Relaxed structures: P63/mmc Ru(10-10) on Fm-3m NdS(100)

3 cells of Ru(10-10) on 2 of NdS(100), with [0001] along [011]; the film is strained by +0.2% and −5.0% in the plane and +1.8% along its normal. The learned potential PET-MAD placed the film on the substrate, for up to three pairs of terminations. DFT then relaxed up to 6 Å on each side of the interface, with the rest of the substrate held and the rest of the film rigid, and the same atoms of each slab alone.

The interface (Nd10Ru30S10), relaxed in r2SCAN+rVV10:
50
Lattice="4.0555 0 0 0 8.111 0 0 0 38.4" pbc="T T F"
S 2.029 2.035 6.996
S 2.029 6.091 6.996
Nd 0 0.007 7.255
Nd 0 4.062 7.255
S 0 0.006 10.084
Nd 2.029 2.033 10.066
S 0 4.062 10.084
Nd 2.029 6.089 10.066
Nd 0 0 13.023
S 2.028 2.028 13.023
Nd 0 4.056 13.023
S 2.028 6.083 13.023
Nd 2.027 2.021 15.835
S 4.055 4.056 15.916
Nd 2.027 6.076 15.94
S 4.055 8.097 15.916
S 2.026 2.015 18.562
Nd 4.054 0.015 18.881
Nd 4.054 4.014 18.881
S 2.026 6.07 18.926
Ru 2.025 2.011 20.884
Ru 2.025 7.389 21.049
Ru 2.025 4.743 21.05
Ru 4.053 6.066 21.847
Ru 4.053 0.693 21.89
Ru 4.053 3.328 21.89
Ru 2.025 0.655 23.378
Ru 2.025 3.365 23.378
Ru 2.025 6.066 23.412
Ru 4.053 2.01 24.2
Ru 4.053 4.697 24.194
Ru 4.053 7.434 24.194
Ru 2.025 2.01 25.784
Ru 2.025 4.712 25.767
Ru 2.025 7.419 25.767
Ru 4.053 0.659 26.594
Ru 4.053 3.362 26.594
Ru 4.053 6.066 26.594
Ru 2.025 0.656 28.173
Ru 2.025 3.36 28.173
Ru 2.025 6.064 28.173
Ru 4.053 2.008 28.967
Ru 4.053 4.712 28.967
Ru 4.053 7.416 28.967
Ru 2.025 2.007 30.511
Ru 2.025 4.711 30.511
Ru 2.025 7.414 30.511
Ru 4.05 0.656 31.241
Ru 4.05 3.359 31.241
Ru 4.05 6.063 31.241

The strained slab of P63/mmc Ru(10-10) alone (Ru30), relaxed in r2SCAN+rVV10:
30
Lattice="4.0555 0 0 0 8.111 0 0 0 24" pbc="T T F"
Ru 2.026 2.014 6.877
Ru 2.026 4.718 6.877
Ru 2.026 7.421 6.877
Ru 4.054 0.662 7.649
Ru 4.054 3.366 7.649
Ru 4.054 6.069 7.649
Ru 2.026 0.662 9.185
Ru 2.026 3.365 9.185
Ru 2.026 6.069 9.185
Ru 4.054 2.014 10.007
Ru 4.054 4.718 10.007
Ru 4.054 7.421 10.007
Ru 2.026 2.014 11.569
Ru 2.026 4.718 11.569
Ru 2.026 7.421 11.569
Ru 4.054 0.663 12.398
Ru 4.054 3.366 12.398
Ru 4.054 6.07 12.398
Ru 2.025 0.66 13.977
Ru 2.025 3.364 13.977
Ru 2.025 6.067 13.977
Ru 4.053 2.012 14.77
Ru 4.053 4.716 14.77
Ru 4.053 7.42 14.77
Ru 2.026 2.011 16.314
Ru 2.026 4.715 16.314
Ru 2.026 7.418 16.314
Ru 4.05 0.66 17.044
Ru 4.05 3.363 17.044
Ru 4.05 6.067 17.044
